Relaxed point defects in Hf3Ge2 (P4/mbm)

Each is one defect in a periodic cell, named by the atoms that it adds and removes. Nearby atoms may have rearranged, and its site needn't be the most stable one. Unless it was free, the lattice is the bulk crystal's, which may come from another functional.

One interstitial O atom (Ge24Hf36O), relaxed in r2SCAN with the lattice free:
61
Lattice="-7.1089 -7.1089 0 -7.1089 7.1089 0 0 0 -11.1448" pbc="T T T"
Ge -8.048 -2.651 -11.128
Ge -4.482 -0.96 -11.128
Hf -7.111 -0.022 -11.128
Ge -9.74 0.915 -11.128
Ge -6.174 2.606 -11.128
Hf -10.666 3.532 -11.109
Hf -3.557 3.532 -11.109
Hf -8.314 -4.825 -9.286
Hf -5.915 -2.397 -9.286
Hf -9.486 -1.219 -9.286
Hf -2.308 -1.225 -9.286
Hf -11.914 1.18 -9.286
Hf -4.736 1.174 -9.286
Hf -8.307 2.353 -9.286
Hf -5.908 4.781 -9.286
O -7.11 7.084 -9.286
Hf -10.666 3.532 -7.462
Hf -3.557 3.532 -7.462
Ge -6.171 -4.489 -7.391
Ge -8.048 -2.651 -7.443
Ge -11.578 -0.963 -7.391
Ge -4.482 -0.96 -7.443
Hf -7.111 -0.022 -7.443
Ge -9.74 0.915 -7.443
Ge -2.644 0.918 -7.391
Ge -6.174 2.606 -7.443
Ge -8.051 4.444 -7.391
Hf -7.111 7.086 -7.209
Hf -8.325 -4.76 -5.553
Hf -5.906 -2.363 -5.58
Hf -9.452 -1.228 -5.58
Hf -2.374 -1.237 -5.553
Hf -11.848 1.192 -5.553
Hf -4.77 1.183 -5.58
Hf -8.316 2.318 -5.58
Hf -5.897 4.715 -5.553
Ge -6.181 -4.495 -3.713
Ge -8.04 -2.631 -3.713
Ge -11.583 -0.953 -3.713
Ge -4.502 -0.952 -3.713
Hf -7.111 -0.022 -3.713
Ge -9.72 0.907 -3.713
Ge -2.639 0.908 -3.713
Ge -6.182 2.587 -3.713
Hf -10.665 3.532 -3.713
Hf -3.557 3.532 -3.713
Ge -8.041 4.45 -3.713
Hf -7.111 7.087 -3.713
Hf -8.325 -4.76 -1.873
Hf -2.374 -1.237 -1.873
Hf -11.848 1.192 -1.873
Hf -5.897 4.715 -1.873
Hf -5.906 -2.363 -1.846
Hf -9.452 -1.228 -1.846
Hf -4.77 1.183 -1.846
Hf -8.316 2.318 -1.846
Hf -7.111 7.086 -0.217
Ge -6.171 -4.489 -0.035
Ge -11.578 -0.963 -0.036
Ge -2.644 0.918 -0.035
Ge -8.051 4.444 -0.036

One interstitial C atom (CGe32Hf48), relaxed in r2SCAN with the lattice free:
81
Lattice="7.1045 7.1044 7.4435 7.1045 -7.1045 7.4434 28.4178 0 14.8869" pbc="T T T"
Ge 4.444 0.946 3.8
Hf 7.084 0 4.014
Hf 5.878 -4.778 5.602
Hf 8.304 -2.383 5.628
Hf 9.467 1.22 5.628
Hf 5.865 2.382 5.628
Ge 8.018 -4.5 7.472
Hf 10.638 -3.553 7.464
Ge 9.721 -0.927 7.463
Hf 14.189 0 7.483
Ge 11.585 0.933 7.472
Ge 8.011 2.636 7.463
Hf 10.638 3.553 7.464
Hf 9.489 -5.913 9.311
Hf 11.857 -1.217 9.311
Hf 9.438 1.218 9.311
Hf 16.521 1.216 9.311
Hf 12.997 2.404 9.311
Hf 14.189 0 11.14
Ge 15.136 -4.465 11.244
Hf 17.74 -3.554 11.159
Ge 13.259 -2.647 11.164
Ge 16.793 -0.934 11.151
Hf 21.293 0 11.168
Ge 11.585 0.933 11.151
Ge 18.657 0.926 11.16
Ge 15.119 2.646 11.164
Hf 17.74 3.553 11.159
Ge 13.242 4.464 11.244
Hf 15.395 -2.327 13.046
Hf 18.911 -1.22 12.995
Hf 16.515 1.206 13.021
Hf 20.073 2.382 12.995
Hf 18.967 5.898 13.046
Hf 21.293 0 14.609
Ge 20.347 -2.64 14.823
Ge 23.934 -0.947 14.823
Ge 18.653 0.946 14.823
Ge 22.24 2.64 14.823
Ge 22.223 -4.458 14.902
Hf 24.845 -3.552 14.908
Ge 16.835 -0.93 14.902
Hf 28.398 0 14.927
Ge 25.751 0.929 14.902
Hf 24.845 3.551 14.908
Ge 20.364 4.458 14.902
Hf 27.18 -4.752 16.755
Hf 29.615 -2.332 16.755
Hf 22.423 -2.182 16.755
Hf 25.994 -1.192 16.755
Hf 19.111 -1.13 16.755
C 21.293 0 16.755
Hf 23.475 1.129 16.755
Hf 20.164 2.182 16.755
Hf 27.181 2.331 16.755
Hf 22.485 4.7 16.755
Hf 26.045 5.886 16.755
Ge 29.324 -4.468 18.604
Hf 31.951 -3.552 18.602
Ge 27.465 -2.605 18.595
Ge 31.044 -0.93 18.608
Hf 28.398 0 18.583
Ge 25.751 0.929 18.608
Ge 29.331 2.604 18.595
Hf 31.951 3.551 18.602
Ge 27.472 4.467 18.604
Ge 23.934 -0.947 18.687
Hf 30.78 -5.885 20.439
Hf 29.618 4.722 20.439
Hf 29.604 -2.327 20.464
Hf 33.12 -1.22 20.515
Hf 30.724 1.206 20.489
Hf 27.192 2.326 20.464
Ge 34.576 -2.637 22.35
Hf 35.502 0 22.341
Ge 32.866 0.926 22.35
Ge 31.002 -0.934 22.358
Ge 34.569 4.5 22.358
Hf 36.721 -2.354 24.198
Ge 38.139 -0.927 26.047
Hf 40.28 -1.207 27.908

One interstitial S atom (Ge32Hf48S), relaxed in r2SCAN with the lattice free:
81
Lattice="7.1169 7.1168 7.4631 7.1169 -7.1169 7.4631 28.4674 0 14.9261" pbc="T T T"
Hf 2.344 1.181 1.862
Ge 4.501 0.903 3.706
Hf 5.878 -4.755 5.636
Hf 8.315 -2.367 5.606
Hf 9.442 1.174 5.582
Hf 5.9 2.301 5.606
Ge 11.572 0.915 7.388
Ge 8.037 -4.504 7.478
Hf 10.664 -3.589 7.496
Ge 9.742 -0.964 7.461
Ge 8.044 2.573 7.482
Hf 10.669 3.528 7.496
Hf 13.034 -4.748 9.325
Hf 11.903 -1.247 9.325
S 14.225 -0.033 9.325
Hf 9.51 1.157 9.325
Hf 16.547 1.18 9.325
Hf 13.011 2.289 9.325
Hf 11.886 5.874 9.325
Ge 15.155 -4.516 11.19
Hf 10.664 -3.589 11.155
Ge 18.707 0.897 11.19
Hf 10.669 3.528 11.155
Ge 13.294 4.449 11.19
Hf 14.225 7.084 11.185
Ge 13.276 -2.686 11.262
Ge 16.877 -0.982 11.262
Ge 11.572 0.915 11.262
Ge 15.173 2.619 11.262
Hf 14.225 -0.033 11.692
Hf 20.134 2.301 13.045
Hf 18.947 5.854 13.015
Hf 15.454 -2.428 13.099
Hf 19.007 -1.241 13.069
Hf 16.62 1.196 13.099
Hf 23.676 1.174 13.069
Ge 22.29 -4.498 14.851
Ge 20.411 -2.668 14.924
Ge 16.871 -0.962 14.941
Ge 23.948 -0.969 14.945
Hf 14.225 -0.033 14.887
Hf 21.342 -0.033 14.929
Ge 18.735 0.903 14.945
Ge 25.812 0.896 14.941
Ge 22.272 2.601 14.924
Ge 20.393 4.431 14.851
Hf 24.902 -3.594 14.959
Hf 24.898 3.523 14.959
Hf 22.532 -2.436 16.788
Hf 26.105 -1.248 16.788
Hf 23.68 1.177 16.788
Hf 27.244 2.32 16.788
Hf 22.555 4.762 16.788
Hf 26.056 5.893 16.788
Ge 29.394 -4.543 18.632
Hf 24.902 -3.594 18.618
Ge 27.529 -2.68 18.635
Ge 23.948 -0.969 18.632
Ge 31.105 -0.962 18.635
Ge 25.812 0.896 18.635
Ge 29.387 2.613 18.635
Hf 24.898 3.523 18.618
Ge 27.522 4.477 18.632
Hf 28.458 7.084 18.648
Hf 28.458 -0.033 18.69
Hf 29.688 -2.428 20.478
Hf 33.241 -1.241 20.508
Hf 30.853 1.196 20.478
Hf 27.229 2.362 20.478
Hf 29.666 4.749 20.508
Hf 33.18 5.854 20.562
Hf 28.458 -0.033 21.885
Ge 31.111 -0.982 22.314
Ge 34.639 -2.64 22.408
Hf 35.575 -0.033 22.392
Ge 32.941 0.897 22.387
Ge 34.646 4.437 22.404
Hf 36.785 -2.372 24.251
Hf 34.365 2.305 24.252
Hf 36.79 4.73 24.252
Ge 38.21 -0.964 26.116

One interstitial B atom (BGe32Hf48), relaxed in r2SCAN with the lattice free:
81
Lattice="7.1097 7.1097 7.4443 7.1097 -7.1097 7.4443 28.4388 0 14.8886" pbc="T T T"
Hf 2.213 1.148 1.861
Ge 4.477 0.931 3.717
Hf 9.446 1.211 5.597
Hf 5.914 2.327 5.569
Ge 8.064 -4.478 7.37
Ge 8.051 2.649 7.45
Hf 10.673 -3.553 7.454
Ge 9.723 -0.93 7.468
Hf 14.232 0.003 7.458
Ge 11.591 0.929 7.459
Hf 11.874 -1.218 9.305
Hf 9.454 1.225 9.305
Hf 13.011 2.361 9.305
Hf 11.823 5.918 9.305
Ge 15.166 -4.506 11.142
Ge 18.741 0.937 11.142
Ge 13.299 4.512 11.142
Hf 10.673 -3.553 11.157
Ge 13.307 -2.638 11.152
Ge 16.874 -0.922 11.152
Hf 14.232 0.003 11.153
Ge 11.591 0.929 11.152
Ge 15.158 2.644 11.152
Hf 10.676 3.563 11.157
Hf 15.458 -2.388 12.981
Hf 22.55 -2.32 13.041
Hf 19.018 -1.205 13.014
Hf 16.623 1.229 12.981
Hf 20.134 2.327 13.041
Hf 13.006 2.394 12.981
Hf 15.44 4.789 13.014
Hf 20.116 -4.715 13.074
Hf 18.951 5.887 13.074
Hf 14.232 0.003 14.518
Ge 16.861 -0.938 14.814
Ge 25.823 0.944 14.814
Ge 22.268 -4.465 14.903
Hf 24.902 -3.55 14.898
Hf 17.786 -3.547 14.898
Ge 20.409 -2.598 14.913
Ge 23.987 -0.925 14.894
Hf 21.342 0.003 14.93
Ge 18.697 0.931 14.894
Ge 22.275 2.604 14.913
Hf 24.898 3.553 14.898
Ge 20.417 4.472 14.904
Hf 23.7 -5.885 16.75
Hf 27.257 -4.697 16.75
Hf 22.564 -2.328 16.75
Hf 29.596 -2.197 16.75
Hf 26.252 -1.141 16.75
B 28.452 0.003 16.75
Hf 23.751 1.198 16.75
Hf 27.307 2.203 16.75
Hf 20.12 2.334 16.75
Hf 22.563 4.755 16.75
Ge 29.38 -4.461 18.606
Hf 24.902 -3.55 18.601
Ge 23.987 -0.925 18.606
Hf 21.342 0.003 18.569
Hf 24.898 3.553 18.601
Ge 27.524 4.468 18.606
Ge 27.511 -2.625 18.685
Ge 31.08 -0.938 18.685
Ge 25.823 0.944 18.685
Ge 29.393 2.632 18.685
Hf 28.452 0.003 18.981
Hf 30.775 -5.898 20.458
Hf 29.678 -2.388 20.519
Hf 33.238 -1.205 20.486
Hf 30.843 1.229 20.519
Ge 34.633 -2.642 22.338
Ge 31.093 -0.922 22.348
Ge 34.621 4.484 22.259
Hf 35.561 0.003 22.375
Ge 32.961 0.937 22.357
Hf 36.756 -2.406 24.194
Hf 33.23 -1.218 24.194
Ge 38.162 -0.93 26.031
Hf 35.561 0.003 26.013
Hf 40.28 -1.223 27.869

One interstitial N atom (Ge32Hf48N), relaxed in r2SCAN with the lattice free:
81
Lattice="7.1044 7.1043 7.4344 7.1044 -7.1044 7.4344 28.4174 0 14.8687" pbc="T T T"
Hf 2.341 1.181 1.855
Ge 4.486 0.9 3.697
Hf 5.88 -4.764 5.603
Hf 8.302 -2.366 5.583
Hf 9.428 1.173 5.562
Hf 5.889 2.3 5.583
Ge 8.022 -4.503 7.441
Ge 9.739 -0.964 7.439
Ge 11.557 0.913 7.372
Ge 8.028 2.576 7.447
Hf 7.095 7.071 7.424
Hf 10.647 -3.583 7.455
Hf 10.65 3.52 7.455
Hf 13.009 -4.744 9.289
Hf 15.35 -2.255 9.289
Hf 11.978 -1.183 9.289
N 14.2 -0.033 9.29
Hf 16.421 1.117 9.29
Hf 9.489 1.158 9.29
Hf 13.05 2.188 9.29
Hf 11.866 5.859 9.29
Ge 15.131 -4.494 11.14
Hf 10.647 -3.583 11.124
Ge 18.66 0.898 11.14
Hf 10.65 3.52 11.124
Ge 13.269 4.428 11.14
Hf 14.2 7.071 11.134
Ge 13.254 -2.676 11.207
Ge 16.842 -0.979 11.207
Ge 11.557 0.913 11.207
Ge 15.146 2.609 11.207
Hf 14.2 -0.033 11.376
Hf 15.415 -2.407 13.037
Hf 18.971 -1.24 13.017
Hf 16.573 1.183 13.037
Hf 23.637 1.173 13.017
Hf 20.097 2.3 12.996
Hf 18.93 5.855 12.976
Ge 22.25 -4.495 14.806
Ge 20.358 4.429 14.806
Hf 24.857 -3.587 14.889
Ge 20.373 -2.677 14.873
Ge 16.834 -0.96 14.876
Ge 23.913 -0.966 14.882
Hf 21.304 -0.033 14.88
Ge 18.695 0.9 14.882
Ge 25.774 0.893 14.876
Ge 22.235 2.61 14.873
Hf 24.854 3.518 14.889
Hf 22.495 -2.427 16.724
Hf 26.058 -1.247 16.724
Hf 23.637 1.179 16.724
Hf 27.194 2.317 16.724
Hf 26.015 5.88 16.724
Ge 29.341 -4.529 18.566
Hf 24.857 -3.587 18.559
Ge 27.482 -2.668 18.572
Ge 23.913 -0.966 18.566
Ge 31.043 -0.96 18.572
Hf 28.408 -0.033 18.589
Ge 25.774 0.893 18.572
Ge 29.335 2.601 18.572
Hf 24.854 3.518 18.559
Ge 27.476 4.462 18.566
Hf 28.408 7.071 18.568
Hf 29.624 -2.407 20.41
Hf 33.18 -1.24 20.431
Hf 30.782 1.183 20.41
Hf 27.193 2.34 20.41
Hf 29.615 4.738 20.431
Hf 33.139 5.855 20.472
Hf 28.408 -0.033 22.072
Ge 31.051 -0.979 22.24
Ge 34.58 -2.642 22.316
Hf 35.513 -0.033 22.314
Ge 32.869 0.898 22.308
Ge 34.586 4.437 22.31
Hf 36.725 -2.367 24.158
Hf 34.301 2.3 24.158
Hf 36.727 4.721 24.158
Ge 38.156 -0.964 26.009

One interstitial F atom (FGe32Hf48), relaxed in r2SCAN with the lattice free:
81
Lattice="-7.1214 -7.1252 -7.4204 -7.1196 7.1234 -7.4205 -0.0036 -28.497 -14.8409" pbc="T T T"
Hf -9.479 -29.699 -24.123
Ge -8.059 -31.11 -22.269
Ge -9.743 -27.557 -22.258
Ge -8.04 -23.988 -22.257
Ge -9.751 -20.441 -22.265
Hf -10.677 -17.803 -22.205
Hf -5.928 -30.859 -20.41
Hf -8.314 -26.136 -20.41
Hf -5.843 -23.799 -20.41
Hf -9.547 -22.642 -20.41
F -7.023 -21.03 -20.41
Hf -8.345 -18.968 -20.41
Ge -4.5 -29.423 -18.564
Ge -8.04 -23.988 -18.562
Ge -9.751 -20.441 -18.555
Hf -10.677 -17.803 -18.615
Ge -8.057 -16.861 -18.55
Ge -9.741 -13.308 -18.561
Ge -6.188 -25.871 -18.545
Ge -4.49 -22.304 -18.548
Ge -6.175 -18.701 -18.521
Hf -7.119 -14.242 -18.502
Hf -7.114 -21.363 -18.236
Hf -2.372 -29.718 -16.713
Hf -4.757 -27.282 -16.693
Hf -5.894 -23.746 -16.68
Hf -4.744 -20.143 -16.687
Hf -8.344 -18.996 -16.693
Hf -5.912 -16.597 -16.7
Hf -9.477 -15.451 -16.697
Hf -8.33 -11.882 -16.697
Hf -9.49 -8.346 -16.686
Hf -7.118 -21.368 -14.951
Ge -4.499 -15.176 -14.85
Hf -7.12 -14.242 -14.892
Ge -4.481 -22.296 -14.836
Ge -6.188 -18.727 -14.836
Hf -3.561 -17.802 -14.786
Ge -8.053 -16.867 -14.836
Ge -9.746 -13.308 -14.843
Ge -6.185 -11.622 -14.835
Ge -8.044 -9.756 -14.837
Ge -9.754 -6.191 -14.837
Hf -10.678 -3.565 -14.791
Hf -2.349 -22.569 -12.989
Hf -4.773 -20.161 -12.989
Hf -5.915 -16.595 -12.989
Hf -4.76 -13.05 -12.989
Hf -8.321 -11.891 -12.989
Hf -5.911 -9.465 -12.989
Hf -9.461 -8.325 -12.989
Hf -8.321 -4.774 -12.989
Hf -3.561 -17.802 -11.192
Hf -10.678 -3.565 -11.188
Ge -4.499 -15.176 -11.128
Ge -6.185 -11.622 -11.143
Ge -8.044 -9.756 -11.141
Ge -4.479 -8.048 -11.143
Ge -9.754 -6.191 -11.141
Ge -6.186 -4.479 -11.143
Ge -8.051 -2.619 -11.143
Hf -7.119 0.006 -11.086
Ge -9.745 0.941 -11.136
Hf -7.117 -7.119 -11.027
Hf -4.755 -13.034 -9.286
Hf -5.892 -9.498 -9.298
Hf -4.742 -5.894 -9.291
Hf -8.342 -4.747 -9.286
Hf -5.91 -2.348 -9.279
Hf -8.329 2.366 -9.281
Hf -7.113 -7.115 -7.743
Ge -6.174 -4.453 -7.458
Hf -7.117 0.006 -7.476
Ge -4.488 -8.056 -7.431
Hf -3.547 -3.555 -7.365
Ge -4.497 -0.926 -7.415
Ge -6.185 2.626 -7.433
Hf -2.363 -8.315 -5.569
Hf -4.742 -5.875 -5.569
Hf -4.768 1.21 -5.569
Hf -3.547 -3.555 -3.772

One interstitial H atom (Ge32HHf48), relaxed in r2SCAN with the lattice free:
81
Lattice="7.1152 7.1175 7.402 7.1179 -7.1202 7.402 28.4663 -0.0055 14.8041" pbc="T T T"
Hf 2.333 1.191 1.833
Ge 4.48 0.934 3.684
Hf 5.901 2.355 5.533
Ge 8.044 -4.489 7.387
Ge 9.728 -0.899 7.355
Hf 7.105 0.005 7.384
Ge 11.603 0.937 7.381
Ge 8.041 2.633 7.386
H 10.433 -2.8 9.235
Hf 11.869 -1.194 9.235
Hf 9.461 1.205 9.235
Hf 13.02 2.352 9.235
Ge 15.159 -4.488 11.086
Ge 13.294 -2.629 11.078
Ge 16.855 -0.93 11.085
Hf 14.226 0.001 11.081
Ge 11.603 0.937 11.089
Ge 18.713 0.931 11.086
Ge 15.156 2.63 11.084
Hf 10.668 3.562 11.087
Ge 13.296 4.492 11.085
Hf 16.58 -5.9 12.931
Hf 15.433 -2.351 12.933
Hf 18.995 -1.209 12.933
Hf 16.576 1.212 12.934
Hf 13.02 2.355 12.938
Hf 20.134 2.352 12.937
Hf 15.434 4.766 12.935
Ge 22.273 -4.49 14.788
Hf 17.786 -3.558 14.785
Ge 20.414 -2.628 14.787
Ge 16.855 -0.932 14.781
Ge 23.973 -0.931 14.785
Hf 14.226 0 14.786
Hf 21.344 0 14.786
Ge 18.713 0.932 14.786
Ge 25.833 0.929 14.789
Ge 22.274 2.63 14.786
Hf 17.783 3.561 14.76
Ge 20.41 4.489 14.794
Hf 23.694 -5.911 16.637
Hf 22.554 -2.35 16.637
Hf 18.992 -1.205 16.637
Hf 26.111 -1.21 16.637
Hf 23.691 1.208 16.637
Hf 20.152 2.331 16.637
Hf 27.258 2.351 16.637
Hf 22.55 4.767 16.637
Ge 29.392 -4.49 18.487
Hf 24.903 -3.561 18.482
Ge 27.531 -2.631 18.487
Ge 23.973 -0.931 18.489
Ge 31.088 -0.935 18.493
Hf 21.344 0 18.488
Hf 28.46 -0.003 18.488
Ge 25.833 0.929 18.486
Ge 29.392 2.626 18.485
Hf 24.903 3.56 18.484
Hf 32.016 3.559 18.515
Ge 27.534 4.491 18.484
Hf 30.813 -5.903 20.343
Hf 29.666 -2.354 20.341
Hf 26.114 -1.212 20.34
Hf 33.228 -1.211 20.341
Hf 30.809 1.209 20.34
Hf 27.253 2.352 20.336
Hf 29.667 4.763 20.339
Hf 32.021 -3.56 22.193
Ge 34.652 -2.63 22.192
Ge 31.088 -0.932 22.189
Hf 28.459 -0.002 22.193
Ge 32.946 0.928 22.189
Hf 32.018 3.557 22.194
Ge 34.646 4.486 22.189
Hf 36.799 -2.34 24.039
Hf 33.225 -1.21 24.039
Hf 34.369 2.347 24.039
Hf 36.787 4.767 24.039
Ge 38.194 -0.904 25.919
Hf 35.572 0 25.89
Hf 40.347 -1.214 27.738

One interstitial Zn atom (Ge32Hf48Zn), relaxed in r2SCAN with the lattice free:
81
Lattice="7.1204 7.1204 7.4609 7.1204 -7.1204 7.4608 28.4816 0 14.9217" pbc="T T T"
Ge 4.496 0.938 3.738
Hf 9.467 1.218 5.602
Hf 5.919 2.352 5.583
Ge 8.047 -4.511 7.416
Ge 8.053 2.641 7.447
Hf 10.68 -3.553 7.479
Ge 9.726 -0.925 7.481
Hf 7.126 0.011 7.458
Ge 11.594 0.936 7.482
Hf 10.683 3.577 7.479
Hf 9.513 -5.861 9.323
Hf 11.885 -1.206 9.323
Hf 9.457 1.228 9.323
Hf 13.03 2.373 9.323
Hf 11.85 5.936 9.323
Ge 15.182 -4.509 11.164
Hf 10.68 -3.553 11.166
Ge 13.321 -2.641 11.163
Ge 16.898 -0.915 11.163
Hf 14.246 0.011 11.185
Ge 11.594 0.936 11.163
Ge 18.766 0.946 11.164
Ge 15.172 2.663 11.163
Hf 10.683 3.577 11.166
Ge 13.311 4.531 11.164
Hf 15.489 -2.389 12.991
Hf 19.026 -1.197 13.043
Hf 16.646 1.253 12.991
Hf 13.004 2.41 12.991
Hf 15.454 4.79 13.043
Hf 20.124 -4.711 13.115
Hf 22.574 -2.33 13.063
Hf 20.159 2.352 13.063
Hf 18.968 5.888 13.115
Hf 14.246 0.011 14.344
Hf 21.367 -7.11 14.921
Ge 22.293 -4.458 14.943
Hf 24.933 -3.546 14.939
Ge 20.431 -2.59 14.942
Ge 16.845 -0.91 14.876
Ge 23.997 -0.916 14.907
Hf 21.367 0.011 14.919
Ge 18.737 0.938 14.907
Ge 25.889 0.931 14.876
Ge 22.302 2.611 14.942
Hf 24.93 3.565 14.939
Ge 20.441 4.479 14.943
Hf 23.729 -5.894 16.783
Hf 27.292 -4.714 16.783
Hf 22.584 -2.321 16.783
Hf 26.1 -1.238 16.783
Zn 28.487 0.011 16.783
Hf 23.763 1.206 16.783
Hf 20.15 2.342 16.783
Hf 27.238 2.397 16.783
Hf 22.583 4.769 16.783
Hf 24.933 -3.546 18.627
Hf 21.367 0.011 18.648
Hf 24.93 3.565 18.627
Ge 29.414 -4.479 18.659
Ge 27.566 -2.588 18.69
Ge 23.997 -0.916 18.659
Ge 31.086 -0.91 18.69
Ge 25.889 0.931 18.69
Ge 29.408 2.609 18.69
Ge 27.56 4.501 18.659
Hf 28.487 0.011 19.223
Hf 30.828 -5.902 20.504
Hf 33.267 -1.197 20.523
Hf 29.73 -2.389 20.576
Hf 30.886 1.253 20.576
Ge 34.687 4.532 22.337
Ge 34.681 -2.62 22.368
Ge 31.139 -0.915 22.404
Ge 33.007 0.946 22.403
Hf 36.803 -2.386 24.244
Hf 33.276 -1.207 24.244
Hf 36.857 4.744 24.244
Ge 38.208 -0.925 26.086
Hf 35.608 0.011 26.109
Hf 40.329 -1.232 27.912

One interstitial He atom (Ge32HeHf48), relaxed in r2SCAN with the lattice free:
81
Lattice="7.1243 7.1227 7.4071 7.1233 -7.1217 7.4071 28.4952 0.0021 14.8142" pbc="T T T"
Hf 2.334 1.198 1.852
Ge 4.469 0.927 3.696
Hf 7.107 -0.01 3.869
Hf 5.896 -4.769 5.556
Hf 8.314 -2.354 5.562
Hf 9.46 1.216 5.561
Hf 5.883 2.358 5.557
Ge 8.035 -4.495 7.413
Hf 10.661 -3.552 7.424
Ge 9.735 -0.925 7.41
Hf 7.101 0 7.379
Ge 11.598 0.935 7.411
Ge 8.028 2.632 7.41
Hf 10.661 3.561 7.423
Hf 12.937 -4.647 9.259
Hf 15.429 -2.354 9.259
Hf 11.869 -1.204 9.259
Hf 9.452 1.207 9.259
Hf 16.574 1.214 9.259
Hf 13.021 2.36 9.259
Hf 11.802 5.838 9.259
Ge 15.154 -4.497 11.101
Ge 13.29 -2.61 11.123
Ge 16.853 -0.928 11.107
Hf 14.229 0.007 11.131
Hf 21.349 0.001 11.138
Ge 11.598 0.935 11.107
Ge 18.716 0.932 11.108
Ge 15.159 2.635 11.114
Ge 13.296 4.493 11.11
Hf 20.144 -4.767 12.962
Hf 15.431 -2.358 12.955
Hf 22.562 -2.353 12.956
Hf 18.993 -1.215 12.956
Hf 16.582 1.211 12.964
Hf 23.707 1.217 12.957
Hf 20.131 2.359 12.961
Hf 18.993 5.919 12.963
Hf 21.355 -0.009 14.649
Ge 22.283 -4.487 14.811
Hf 24.913 -3.557 14.83
Ge 20.419 -2.629 14.815
Ge 16.844 -0.933 14.801
Ge 23.98 -0.924 14.815
Hf 14.225 0 14.79
Ge 18.716 0.928 14.822
Ge 25.853 0.934 14.805
Ge 22.279 2.625 14.824
Hf 24.915 3.564 14.836
Ge 20.415 4.513 14.802
Hf 27.262 -4.768 16.666
Hf 29.684 -2.351 16.666
Hf 22.565 -2.349 16.666
Hf 26.117 -1.204 16.666
He 21.023 0.577 16.666
Hf 23.779 1.241 16.666
Hf 27.27 2.351 16.666
Hf 26.125 5.918 16.666
Ge 29.399 -4.489 18.515
Hf 24.913 -3.557 18.502
Ge 27.542 -2.626 18.517
Ge 23.98 -0.924 18.517
Ge 31.092 -0.932 18.531
Hf 28.473 0.001 18.541
Ge 25.853 0.934 18.526
Ge 29.407 2.628 18.512
Hf 24.915 3.564 18.496
Ge 27.545 4.49 18.514
Hf 29.679 -2.357 20.377
Hf 33.24 -1.214 20.376
Hf 30.83 1.212 20.368
Hf 33.241 5.92 20.369
Ge 34.668 -2.632 22.225
Ge 31.101 -0.927 22.225
Hf 28.476 0.008 22.201
Ge 32.963 0.933 22.224
Ge 34.666 4.497 22.222
Hf 36.804 -2.346 24.073
Hf 39.157 -3.55 25.908
Ge 38.23 -0.923 25.922
Hf 39.156 3.563 25.909
